Relaxed structures: Na2AlH5

In Na2AlH5, every Na atom was replaced by Li, Ag or Cs. Each began in the structure of Na2AlH5, and the atoms and the lattice relaxed within its symmetry.

Na2AlH5 (P4/mmm), unstable to distortion according to a learned potential, relaxed in r2SCAN (our DFT code):
{"group": "P4/mmm", "cell": {"a": 5.339, "c": 3.384}, "sites": [["Al", "1a", 0, 0, 0], ["H", "1b", 0, 0, 0.5], ["H", "4j", 0.2291, 0.2291, 0], ["Na", "2e", 0, 0.5, 0.5]]}

Na2AlH5 (P4/mmm), unstable to distortion according to a learned potential, relaxed in mBEEF (VASP):
{"group": "P4/mmm", "cell": {"a": 5.342, "c": 3.393}, "sites": [["Al", "1a", 0, 0, 0], ["H", "1b", 0, 0, 0.5], ["H", "4j", 0.2285, 0.2285, 0], ["Na", "2e", 0, 0.5, 0.5]]}

Na2AlH5 (P4/mmm), unstable to distortion according to a learned potential, relaxed in r2SCAN+SOC (our DFT code):
{"group": "P4/mmm", "cell": {"a": 5.34, "c": 3.384}, "sites": [["Al", "1a", 0, 0, 0], ["H", "1b", 0, 0, 0.5], ["H", "4j", 0.2291, 0.2291, 0], ["Na", "2e", 0, 0.5, 0.5]]}

Li2AlH5 (P4/mmm), unstable to distortion according to a learned potential, relaxed in r2SCAN (our DFT code):
{"group": "P4/mmm", "cell": {"a": 5.003, "c": 3.232}, "sites": [["Al", "1a", 0, 0, 0], ["H", "1b", 0, 0, 0.5], ["H", "4j", 0.2432, 0.2432, 0], ["Li", "2e", 0, 0.5, 0.5]]}

Li2AlH5 (P4/mmm), unstable to distortion according to a learned potential, relaxed in PBEsol (our DFT code):
{"group": "P4/mmm", "cell": {"a": 4.942, "c": 3.244}, "sites": [["Al", "1a", 0, 0, 0], ["H", "1b", 0, 0, 0.5], ["H", "4j", 0.248, 0.248, 0], ["Li", "2e", 0, 0.5, 0.5]]}

Li2AlH5 (P4/mmm), unstable to distortion according to a learned potential, relaxed in mBEEF (VASP):
{"group": "P4/mmm", "cell": {"a": 5.025, "c": 3.228}, "sites": [["Al", "1a", 0, 0, 0], ["H", "1b", 0, 0, 0.5], ["H", "4j", 0.2415, 0.2415, 0], ["Li", "2e", 0, 0.5, 0.5]]}

Li2AlH5 (P4/mmm), unstable to distortion according to a learned potential, relaxed in r2SCAN+SOC (our DFT code):
{"group": "P4/mmm", "cell": {"a": 5.003, "c": 3.232}, "sites": [["Al", "1a", 0, 0, 0], ["H", "1b", 0, 0, 0.5], ["H", "4j", 0.2432, 0.2432, 0], ["Li", "2e", 0, 0.5, 0.5]]}

Ag2AlH5 (P4/mmm), unstable to distortion according to a learned potential, relaxed in PBEsol (our DFT code):
{"group": "P4/mmm", "cell": {"a": 5.153, "c": 3.091}, "sites": [["Ag", "2e", 0, 0.5, 0.5], ["Al", "1a", 0, 0, 0], ["H", "1b", 0, 0, 0.5], ["H", "4j", 0.247, 0.247, 0]]}

Ag2AlH5 (P4/mmm), unstable to distortion according to a learned potential, relaxed in mBEEF (VASP):
{"group": "P4/mmm", "cell": {"a": 5.377, "c": 3.178}, "sites": [["Ag", "2e", 0, 0.5, 0.5], ["Al", "1a", 0, 0, 0], ["H", "1b", 0, 0, 0.5], ["H", "4j", 0.233, 0.233, 0]]}

Ag2AlH5 (P4/mmm), unstable to distortion according to a learned potential, relaxed in r2SCAN+SOC (our DFT code):
{"group": "P4/mmm", "cell": {"a": 5.247, "c": 3.146}, "sites": [["Ag", "2e", 0, 0.5, 0.5], ["Al", "1a", 0, 0, 0], ["H", "1b", 0, 0, 0.5], ["H", "4j", 0.2388, 0.2388, 0]]}

Cs2AlH5 (P4/mmm), relaxed in r2SCAN (our DFT code):
{"group": "P4/mmm", "cell": {"a": 6.412, "c": 3.873}, "sites": [["Al", "1a", 0, 0, 0], ["Cs", "2e", 0, 0.5, 0.5], ["H", "1b", 0, 0, 0.5], ["H", "4j", 0.1905, 0.1905, 0]]}

Cs2AlH5 (P4/mmm), relaxed in mBEEF (VASP):
{"group": "P4/mmm", "cell": {"a": 6.546, "c": 3.954}, "sites": [["Al", "1a", 0, 0, 0], ["Cs", "2e", 0, 0.5, 0.5], ["H", "1b", 0, 0, 0.5], ["H", "4j", 0.187, 0.187, 0]]}

Cs2AlH5 (P4/mmm), relaxed in r2SCAN+SOC (our DFT code):
{"group": "P4/mmm", "cell": {"a": 6.411, "c": 3.873}, "sites": [["Al", "1a", 0, 0, 0], ["Cs", "2e", 0, 0.5, 0.5], ["H", "1b", 0, 0, 0.5], ["H", "4j", 0.1906, 0.1906, 0]]}

Ag2AlH5 (P4/mmm), held on the lattice of Na2AlH5, relaxed in r2SCAN (our DFT code):
{"group": "P4/mmm", "cell": {"a": 5.34, "c": 3.384}, "sites": [["Ag", "2e", 0, 0.5, 0.5], ["Al", "1a", 0, 0, 0], ["H", "1b", 0, 0, 0.5], ["H", "4j", 0.2342, 0.2342, 0]]}

Ag2AlH5 (P4/mmm), held on the lattice of Na2AlH5, relaxed in PBEsol (our DFT code):
{"group": "P4/mmm", "cell": {"a": 5.322, "c": 3.403}, "sites": [["Ag", "2e", 0, 0.5, 0.5], ["Al", "1a", 0, 0, 0], ["H", "1b", 0, 0, 0.5], ["H", "4j", 0.239, 0.239, 0]]}

Ag2AlH5 (P4/mmm), held on the lattice of Na2AlH5, relaxed in mBEEF (VASP):
{"group": "P4/mmm", "cell": {"a": 5.342, "c": 3.393}, "sites": [["Ag", "2e", 0, 0.5, 0.5], ["Al", "1a", 0, 0, 0], ["H", "1b", 0, 0, 0.5], ["H", "4j", 0.2326, 0.2326, 0]]}
